Relaxed structures: Fm-3m Pd(110) on Fd-3m Mg2GeO4(110)

9 cells of Pd(110) on 2 of Mg2GeO4(110), with [1-1-4] along [001]; the film is strained by −0.6% and −0.6% in the plane and +0.9% along its normal. The learned potential PET-MAD placed the film on the substrate, for up to three pairs of terminations. DFT then relaxed up to 6 Å on each side of the interface, with the rest of the substrate held and the rest of the film rigid, and the same atoms of each slab alone.

The interface (Ge28Mg56O112Pd81), relaxed in r2SCAN+rVV10:
277
Lattice="0 8.2208 0 -11.626 0 0 0 0 46.08" pbc="T T F"
O -8.719 1.043 6.68
O -2.906 1.043 6.68
Mg -8.721 7.395 6.707
Mg -2.908 7.395 6.707
O -8.722 5.51 6.769
O -2.909 5.51 6.769
Ge -8.721 2.056 8.062
Ge -2.908 2.056 8.062
Mg -10.037 5.014 8.082
Mg -7.405 5.012 8.081
Mg -4.224 5.014 8.082
Mg -1.592 5.012 8.081
O -10.215 7.191 8.084
O -7.223 7.188 8.082
O -4.402 7.191 8.084
O -1.41 7.188 8.082
O -10.149 3.071 8.165
O -7.294 3.071 8.167
O -4.336 3.071 8.165
O -1.481 3.071 8.167
Ge -5.813 8.011 8.552
Ge 0 8.011 8.552
Mg -5.814 3.098 9.46
Mg -0.001 3.098 9.46
O -5.815 5.191 9.487
O -0.002 5.191 9.487
O -8.72 0.982 9.595
O -2.907 0.982 9.595
O -8.72 5.163 9.64
O -2.907 5.163 9.64
Mg -8.721 7.173 9.592
Mg -2.908 7.173 9.592
O -5.814 1.071 9.671
O -0.001 1.071 9.671
Ge -8.72 4.101 11.046
Ge -2.907 4.101 11.046
Ge -5.815 6.112 11.029
Ge -0.002 6.112 11.029
O -10.208 7.195 11.005
O -7.233 7.195 11.005
O -4.395 7.195 11.005
O -1.42 7.195 11.005
Mg -10.137 1.073 11.062
Mg -7.302 1.074 11.062
Mg -4.324 1.073 11.062
Mg -1.489 1.074 11.062
O -10.188 3.105 11.055
O -7.252 3.105 11.055
O -4.375 3.105 11.055
O -1.439 3.105 11.055
O -8.72 1.026 12.498
O -5.813 1.03 12.498
O -2.906 1.026 12.498
O 0 1.03 12.498
Mg -5.813 3.083 12.5
Mg 0 3.083 12.5
O -8.72 5.14 12.503
O -5.813 5.136 12.503
O -2.906 5.14 12.503
O 0 5.136 12.503
Mg -8.72 7.193 12.5
Mg -2.906 7.193 12.5
Ge -5.813 0 13.954
Ge 0 0 13.954
Ge -8.72 2.055 13.954
Ge -2.906 2.055 13.954
O -10.175 3.085 13.954
O -7.263 3.085 13.954
O -4.362 3.085 13.954
O -1.45 3.085 13.954
Mg -10.173 5.138 13.954
Mg -7.266 5.138 13.954
Mg -4.36 5.138 13.954
Mg -1.453 5.138 13.954
O -10.17 7.191 13.954
O -7.269 7.191 13.954
O -4.357 7.191 13.954
O -1.456 7.191 13.954
O -8.72 1.026 15.409
O -5.813 1.03 15.409
O -2.906 1.026 15.409
O 0 1.03 15.409
Mg -5.813 3.083 15.407
Mg 0 3.083 15.407
O -8.72 5.14 15.404
O -5.813 5.136 15.404
O -2.906 5.14 15.404
O 0 5.136 15.404
Mg -8.72 7.193 15.407
Mg -2.906 7.193 15.407
Mg -10.173 1.028 16.86
Mg -7.266 1.028 16.86
Mg -4.36 1.028 16.86
Mg -1.453 1.028 16.86
O -10.175 3.081 16.86
O -7.263 3.081 16.86
O -4.362 3.081 16.86
O -1.45 3.081 16.86
Ge -8.72 4.11 16.86
Ge -2.906 4.11 16.86
Ge -5.813 6.166 16.86
Ge 0 6.166 16.86
O -10.17 7.195 16.86
O -7.269 7.195 16.86
O -4.357 7.195 16.86
O -1.456 7.195 16.86
O -8.72 1.026 18.311
O -5.813 1.03 18.311
O -2.906 1.026 18.311
O 0 1.03 18.311
Mg -5.813 3.083 18.313
Mg 0 3.083 18.313
O -8.72 5.14 18.316
O -5.813 5.136 18.316
O -2.906 5.14 18.316
O 0 5.136 18.316
Mg -8.72 7.193 18.313
Mg -2.906 7.193 18.313
Ge -5.813 0 19.766
Ge 0 0 19.766
Ge -8.72 2.055 19.766
Ge -2.906 2.055 19.766
O -10.175 3.085 19.766
O -7.263 3.085 19.766
O -4.362 3.085 19.766
O -1.45 3.085 19.766
Mg -10.173 5.138 19.766
Mg -7.266 5.138 19.766
Mg -4.36 5.138 19.766
Mg -1.453 5.138 19.766
O -10.17 7.191 19.766
O -7.269 7.191 19.766
O -4.357 7.191 19.766
O -1.456 7.191 19.766
O -8.72 1.026 21.222
O -5.813 1.03 21.222
O -2.906 1.026 21.222
O 0 1.03 21.222
Mg -5.813 3.083 21.22
Mg 0 3.083 21.22
O -8.72 5.14 21.217
O -5.813 5.136 21.217
O -2.906 5.14 21.217
O 0 5.136 21.217
Mg -8.72 7.193 21.22
Mg -2.906 7.193 21.22
Ge -8.72 4.095 22.647
Ge -2.912 4.081 22.635
Mg -10.182 1.026 22.678
Mg -7.255 1.029 22.683
Mg -4.368 1.025 22.682
Mg -1.45 1.022 22.678
O -10.177 3.078 22.687
O -7.261 3.083 22.681
O -4.371 3.073 22.676
O -1.447 3.08 22.686
Ge -5.816 6.16 22.682
Ge -0.004 6.154 22.686
O -10.182 7.189 22.672
O -7.263 7.192 22.662
O -4.369 7.19 22.677
O -1.453 7.181 22.674
O -8.722 1.039 24.117
O -2.906 1.009 24.105
O -0.011 1.007 24.149
O -2.93 5.135 24.054
O -8.723 5.156 24.068
Mg -8.723 7.196 24.094
Mg -2.935 7.188 24.127
O -5.804 1.018 24.163
Mg -11.612 3.038 24.234
Mg -5.805 3.055 24.221
O -11.61 5.129 24.16
O -5.809 5.146 24.156
Ge -2.912 2.13 25.499
Ge -8.696 2.213 25.463
Mg -10.097 5.125 25.543
Mg -7.319 5.144 25.524
Mg -4.309 5.073 25.516
Mg -1.527 5.05 25.463
O -1.456 7.077 25.54
O -7.251 7.198 25.537
Ge -0.074 0.006 25.641
O -10.161 3.144 25.606
O -4.349 3.091 25.593
O -1.453 3.086 25.598
O -7.254 3.174 25.565
O -10.225 7.216 25.588
Ge -5.833 0.056 25.689
O -4.417 7.168 25.662
O -2.835 1.013 26.897
O -2.886 5.283 26.865
O -8.707 5.456 26.884
Mg -8.714 7.514 26.863
O -8.591 1.243 26.963
Mg -2.868 7.212 26.996
Pd -0.857 0.875 27.723
Pd -6.511 1.249 27.705
Pd -0.401 3.448 28.416
Pd -4.149 0.704 28.547
Pd -9.446 2.474 28.494
Pd -5.556 5.158 28.471
Pd -3.002 4.264 28.553
Pd -10.842 7.053 28.556
Pd -8.142 5.891 28.742
Pd -6.162 7.516 29.688
Pd -8.733 0.144 29.804
Pd -4.908 2.882 29.812
Pd -7.441 3.612 29.782
Pd -1.071 5.664 29.82
Pd -3.602 6.596 29.805
Pd -2.251 1.989 29.854
Pd -10.126 4.649 29.862
Pd -11.269 1.087 29.953
Pd -4.236 0.608 31.215
Pd -6.813 1.473 31.171
Pd -0.377 3.36 31.243
Pd -2.969 4.273 31.239
Pd -5.555 5.168 31.203
Pd -10.685 6.957 31.242
Pd -1.646 7.918 31.17
Pd -9.377 2.43 31.271
Pd -8.094 6.072 31.266
Pd -8.759 0.143 32.604
Pd -11.354 1.05 32.627
Pd -2.306 1.967 32.607
Pd -4.891 2.88 32.593
Pd -7.458 3.784 32.599
Pd -10.053 4.702 32.63
Pd -1.018 5.638 32.605
Pd -3.594 6.555 32.595
Pd -6.168 7.46 32.569
Pd -4.245 0.603 34.002
Pd -6.829 1.516 34.002
Pd -9.412 2.43 34.002
Pd -0.37 3.343 34.002
Pd -2.953 4.257 34.002
Pd -5.537 5.17 34.002
Pd -8.12 6.083 34.002
Pd -10.704 6.997 34.002
Pd -1.661 7.91 34.002
Pd -8.765 0.147 35.359
Pd -11.349 1.061 35.359
Pd -2.306 1.974 35.359
Pd -4.89 2.888 35.359
Pd -7.473 3.801 35.359
Pd -10.057 4.715 35.359
Pd -1.014 5.628 35.359
Pd -3.598 6.541 35.359
Pd -6.182 7.455 35.359
Pd -4.239 0.604 36.742
Pd -6.823 1.518 36.742
Pd -9.407 2.431 36.742
Pd -0.364 3.344 36.742
Pd -2.948 4.258 36.742
Pd -5.531 5.171 36.742
Pd -8.115 6.085 36.742
Pd -10.698 6.998 36.742
Pd -1.656 7.911 36.742
Pd -8.759 0.147 38.16
Pd -11.342 1.061 38.16
Pd -2.3 1.974 38.16
Pd -4.884 2.887 38.16
Pd -7.467 3.801 38.16
Pd -10.051 4.714 38.16
Pd -1.008 5.628 38.16
Pd -3.592 6.541 38.16
Pd -6.175 7.455 38.16
Pd -4.237 0.603 39.444
Pd -6.821 1.517 39.444
Pd -9.404 2.43 39.444
Pd -0.362 3.344 39.444
Pd -2.945 4.257 39.444
Pd -5.529 5.17 39.444
Pd -8.112 6.084 39.444
Pd -10.696 6.997 39.444
Pd -1.653 7.911 39.444

The strained slab of Fm-3m Pd(110) alone (Pd81), relaxed in r2SCAN+rVV10:
81
Lattice="0 8.2208 0 -11.626 0 0 0 0 24" pbc="T T F"
Pd -4.25 0.591 6.549
Pd -6.834 1.504 6.549
Pd -9.418 2.417 6.548
Pd -0.376 3.33 6.548
Pd -2.959 4.244 6.548
Pd -5.543 5.157 6.549
Pd -8.126 6.072 6.549
Pd -10.709 6.985 6.549
Pd -1.666 7.898 6.549
Pd -8.774 0.135 7.819
Pd -11.357 1.048 7.82
Pd -2.315 1.961 7.819
Pd -4.899 2.874 7.819
Pd -7.482 3.788 7.819
Pd -10.066 4.701 7.818
Pd -1.023 5.614 7.818
Pd -3.607 6.528 7.818
Pd -6.19 7.442 7.819
Pd -4.256 0.592 9.247
Pd -6.839 1.505 9.247
Pd -9.423 2.419 9.247
Pd -0.381 3.332 9.247
Pd -2.964 4.245 9.247
Pd -5.548 5.159 9.247
Pd -8.132 6.072 9.247
Pd -10.715 6.985 9.247
Pd -1.673 7.899 9.247
Pd -8.78 0.135 10.613
Pd -11.363 1.049 10.613
Pd -2.321 1.962 10.613
Pd -4.904 2.876 10.613
Pd -7.488 3.789 10.613
Pd -10.071 4.702 10.613
Pd -1.029 5.616 10.613
Pd -3.612 6.529 10.613
Pd -6.196 7.443 10.613
Pd -4.259 0.592 12.008
Pd -6.843 1.506 12.008
Pd -9.427 2.419 12.008
Pd -0.384 3.333 12.008
Pd -2.968 4.246 12.008
Pd -5.551 5.159 12.008
Pd -8.135 6.073 12.008
Pd -10.718 6.986 12.008
Pd -1.676 7.9 12.008
Pd -8.78 0.137 13.365
Pd -11.363 1.05 13.365
Pd -2.321 1.964 13.365
Pd -4.904 2.877 13.365
Pd -7.488 3.791 13.365
Pd -10.072 4.704 13.365
Pd -1.029 5.617 13.365
Pd -3.613 6.531 13.365
Pd -6.196 7.444 13.365
Pd -4.254 0.593 14.748
Pd -6.838 1.507 14.748
Pd -9.421 2.42 14.748
Pd -0.379 3.334 14.748
Pd -2.962 4.247 14.748
Pd -5.546 5.161 14.748
Pd -8.129 6.074 14.748
Pd -10.713 6.987 14.748
Pd -1.67 7.901 14.748
Pd -8.773 0.137 16.165
Pd -11.357 1.05 16.165
Pd -2.314 1.963 16.165
Pd -4.898 2.877 16.165
Pd -7.482 3.79 16.165
Pd -10.065 4.704 16.165
Pd -1.023 5.617 16.165
Pd -3.606 6.531 16.165
Pd -6.19 7.444 16.165
Pd -4.251 0.593 17.45
Pd -6.835 1.506 17.45
Pd -9.419 2.42 17.45
Pd -0.376 3.333 17.45
Pd -2.96 4.247 17.45
Pd -5.543 5.16 17.45
Pd -8.127 6.073 17.45
Pd -10.71 6.987 17.45
Pd -1.668 7.9 17.45

The interface (Ge28Mg56O112Pd81), relaxed in r2SCAN+rVV10:
277
Lattice="0 8.2208 0 -11.626 0 0 0 0 46.08" pbc="T T F"
O -6.102 0.49 6.54
O -0.288 0.49 6.54
Mg -7.894 8.115 6.613
Mg -2.081 8.115 6.613
O -9.129 1.212 6.873
O -3.316 1.212 6.873
O -10.111 7.002 8.139
O -7.237 6.987 8.123
O -4.298 7.002 8.139
O -1.424 6.987 8.123
Ge -11.488 8.104 8.075
Ge -5.675 8.104 8.075
Ge -8.827 2.208 8.214
Ge -3.014 2.208 8.214
O -7.392 3.234 8.209
O -1.579 3.234 8.209
O -10.192 3.309 8.265
O -4.379 3.309 8.265
Mg -10.186 5.15 8.608
Mg -7.297 5.1 8.551
Mg -4.373 5.15 8.608
Mg -1.484 5.1 8.551
O -11.584 0.932 9.548
O -5.771 0.932 9.548
Mg -5.872 2.958 9.497
Mg -0.059 2.958 9.497
Mg -8.691 7.283 9.587
Mg -2.878 7.283 9.587
O -8.711 1.078 9.667
O -2.898 1.078 9.667
O -5.85 5.124 9.81
O -0.037 5.124 9.81
O -8.718 5.2 9.84
O -2.905 5.2 9.84
Mg -10.166 1.031 11.107
Mg -7.264 1.029 11.112
Mg -4.353 1.031 11.107
Mg -1.452 1.029 11.112
O -10.188 3.066 11.14
O -7.254 3.061 11.133
O -4.375 3.066 11.14
O -1.441 3.061 11.133
O -10.169 7.21 11.133
O -7.273 7.224 11.136
O -4.356 7.21 11.133
O -1.46 7.224 11.136
Ge -8.723 4.057 11.2
Ge -2.91 4.057 11.2
Ge -5.819 6.214 11.204
Ge -0.006 6.214 11.204
O -8.72 1.026 12.598
O -5.813 1.03 12.598
O -2.906 1.026 12.598
O 0 1.03 12.598
Mg -5.813 3.083 12.601
Mg 0 3.083 12.601
O -8.72 5.14 12.604
O -5.813 5.136 12.604
O -2.906 5.14 12.604
O 0 5.136 12.604
Mg -8.72 7.193 12.601
Mg -2.906 7.193 12.601
Ge -5.813 0 14.054
Ge 0 0 14.054
Ge -8.72 2.055 14.054
Ge -2.906 2.055 14.054
O -10.175 3.085 14.054
O -7.263 3.085 14.054
O -4.362 3.085 14.054
O -1.45 3.085 14.054
Mg -10.173 5.138 14.054
Mg -7.266 5.138 14.054
Mg -4.36 5.138 14.054
Mg -1.453 5.138 14.054
O -10.17 7.191 14.054
O -7.269 7.191 14.054
O -4.357 7.191 14.054
O -1.456 7.191 14.054
O -8.72 1.026 15.51
O -5.813 1.03 15.51
O -2.906 1.026 15.51
O 0 1.03 15.51
Mg -5.813 3.083 15.507
Mg 0 3.083 15.507
O -8.72 5.14 15.505
O -5.813 5.136 15.505
O -2.906 5.14 15.505
O 0 5.136 15.505
Mg -8.72 7.193 15.507
Mg -2.906 7.193 15.507
Mg -10.173 1.028 16.961
Mg -7.266 1.028 16.961
Mg -4.36 1.028 16.961
Mg -1.453 1.028 16.961
O -10.175 3.081 16.961
O -7.263 3.081 16.961
O -4.362 3.081 16.961
O -1.45 3.081 16.961
Ge -8.72 4.11 16.961
Ge -2.906 4.11 16.961
Ge -5.813 6.166 16.961
Ge 0 6.166 16.961
O -10.17 7.195 16.961
O -7.269 7.195 16.961
O -4.357 7.195 16.961
O -1.456 7.195 16.961
O -8.72 1.026 18.411
O -5.813 1.03 18.411
O -2.906 1.026 18.411
O 0 1.03 18.411
Mg -5.813 3.083 18.414
Mg 0 3.083 18.414
O -8.72 5.14 18.417
O -5.813 5.136 18.417
O -2.906 5.14 18.417
O 0 5.136 18.417
Mg -8.72 7.193 18.414
Mg -2.906 7.193 18.414
Ge -5.813 0 19.867
Ge 0 0 19.867
Ge -8.72 2.055 19.867
Ge -2.906 2.055 19.867
O -10.175 3.085 19.867
O -7.263 3.085 19.867
O -4.362 3.085 19.867
O -1.45 3.085 19.867
Mg -10.173 5.138 19.867
Mg -7.266 5.138 19.867
Mg -4.36 5.138 19.867
Mg -1.453 5.138 19.867
O -10.17 7.191 19.867
O -7.269 7.191 19.867
O -4.357 7.191 19.867
O -1.456 7.191 19.867
O -8.72 1.026 21.323
O -5.813 1.03 21.323
O -2.906 1.026 21.323
O 0 1.03 21.323
Mg -5.813 3.083 21.32
Mg 0 3.083 21.32
O -8.72 5.14 21.318
O -5.813 5.136 21.318
O -2.906 5.14 21.318
O 0 5.136 21.318
Mg -8.72 7.193 21.32
Mg -2.906 7.193 21.32
Mg -10.18 1.038 22.788
Mg -7.272 1.036 22.772
Mg -4.346 1.038 22.752
Mg -1.45 1.027 22.783
O -10.183 3.094 22.806
O -7.271 3.09 22.782
O -4.372 3.083 22.771
O -1.449 3.077 22.786
Ge -8.724 4.111 22.767
Ge -2.914 4.083 22.75
Ge -5.824 6.173 22.757
Ge -0.006 6.178 22.752
O -10.177 7.198 22.794
O -7.276 7.201 22.783
O -4.365 7.186 22.779
O -1.455 7.195 22.768
O -5.778 0.994 24.176
O -2.905 1.008 24.193
O -5.819 5.136 24.21
O -2.916 5.142 24.185
O -0.038 5.14 24.199
O -8.727 5.202 24.192
Mg -2.886 7.188 24.227
O 0.001 0.976 24.265
O -8.735 1.081 24.253
Mg -5.855 3.025 24.348
Mg -8.742 7.266 24.304
Mg -0.043 3.014 24.367
Mg -10.202 5.199 25.5
Ge -2.96 2.112 25.626
Ge -8.805 2.265 25.618
O -4.367 3.14 25.642
Mg -4.357 5.047 25.568
Mg -1.485 5.058 25.561
Mg -7.262 5.164 25.573
O -7.209 7.132 25.64
Ge -5.703 8.149 25.58
O -1.544 3.134 25.7
O -7.366 3.247 25.653
O -10.225 3.301 25.702
O -4.33 7.033 25.698
O -1.464 7.037 25.728
Ge -0.025 8.158 25.732
O -10.201 7.12 25.791
O -3.189 0.937 26.869
O -6.149 0.841 26.96
O -0.22 0.931 27.122
O -8.988 1.351 27.079
Mg -2.889 7.263 27.156
Mg -7.829 8.099 27.301
Pd -2.188 4.581 28.314
Pd -11.196 3.505 28.43
Pd -4.798 5.333 28.468
Pd -7.399 6.014 28.633
Pd -9.972 7.1 28.62
Pd -5.938 1.772 28.744
Pd -8.564 2.592 28.696
Pd -0.819 8.204 28.794
Pd -3.41 0.976 28.874
Pd -9.334 4.836 29.943
Pd -0.29 5.738 29.872
Pd -2.847 6.703 29.868
Pd -5.431 7.577 29.894
Pd -7.976 0.263 29.996
Pd -10.521 1.293 30.028
Pd -1.459 2.338 29.968
Pd -4.05 3.257 29.974
Pd -6.664 3.96 30.033
Pd -9.97 7.153 31.342
Pd -3.47 0.815 31.379
Pd -6.027 1.694 31.377
Pd -8.619 2.608 31.405
Pd -11.202 3.56 31.372
Pd -2.165 4.508 31.356
Pd -4.776 5.408 31.364
Pd -7.374 6.252 31.381
Pd -0.914 8.093 31.369
Pd -1.534 2.189 32.747
Pd -4.111 3.107 32.744
Pd -9.294 4.906 32.75
Pd -0.253 5.827 32.737
Pd -2.84 6.747 32.735
Pd -5.425 7.65 32.737
Pd -8.012 0.327 32.762
Pd -10.591 1.25 32.761
Pd -6.7 3.992 32.767
Pd -3.482 0.803 34.147
Pd -6.066 1.717 34.147
Pd -8.649 2.63 34.147
Pd -11.233 3.544 34.147
Pd -2.191 4.457 34.147
Pd -4.774 5.37 34.147
Pd -7.358 6.284 34.147
Pd -9.941 7.197 34.147
Pd -0.899 8.111 34.147
Pd -8.003 0.348 35.504
Pd -10.586 1.261 35.504
Pd -1.544 2.175 35.504
Pd -4.127 3.088 35.504
Pd -6.711 4.002 35.504
Pd -9.294 4.915 35.504
Pd -0.252 5.829 35.504
Pd -2.836 6.742 35.504
Pd -5.419 7.655 35.504
Pd -3.477 0.805 36.887
Pd -6.061 1.718 36.887
Pd -8.644 2.631 36.887
Pd -11.228 3.545 36.887
Pd -2.185 4.458 36.887
Pd -4.769 5.372 36.887
Pd -7.352 6.285 36.887
Pd -9.936 7.199 36.887
Pd -0.893 8.112 36.887
Pd -7.996 0.348 38.304
Pd -10.58 1.261 38.304
Pd -1.538 2.175 38.304
Pd -4.121 3.088 38.304
Pd -6.705 4.001 38.304
Pd -9.288 4.915 38.304
Pd -0.246 5.828 38.304
Pd -2.829 6.742 38.304
Pd -5.413 7.655 38.304
Pd -3.475 0.804 39.589
Pd -6.058 1.717 39.589
Pd -8.642 2.631 39.589
Pd -11.225 3.544 39.589
Pd -2.183 4.458 39.589
Pd -4.766 5.371 39.589
Pd -7.35 6.285 39.589
Pd -9.933 7.198 39.589
Pd -0.891 8.111 39.589
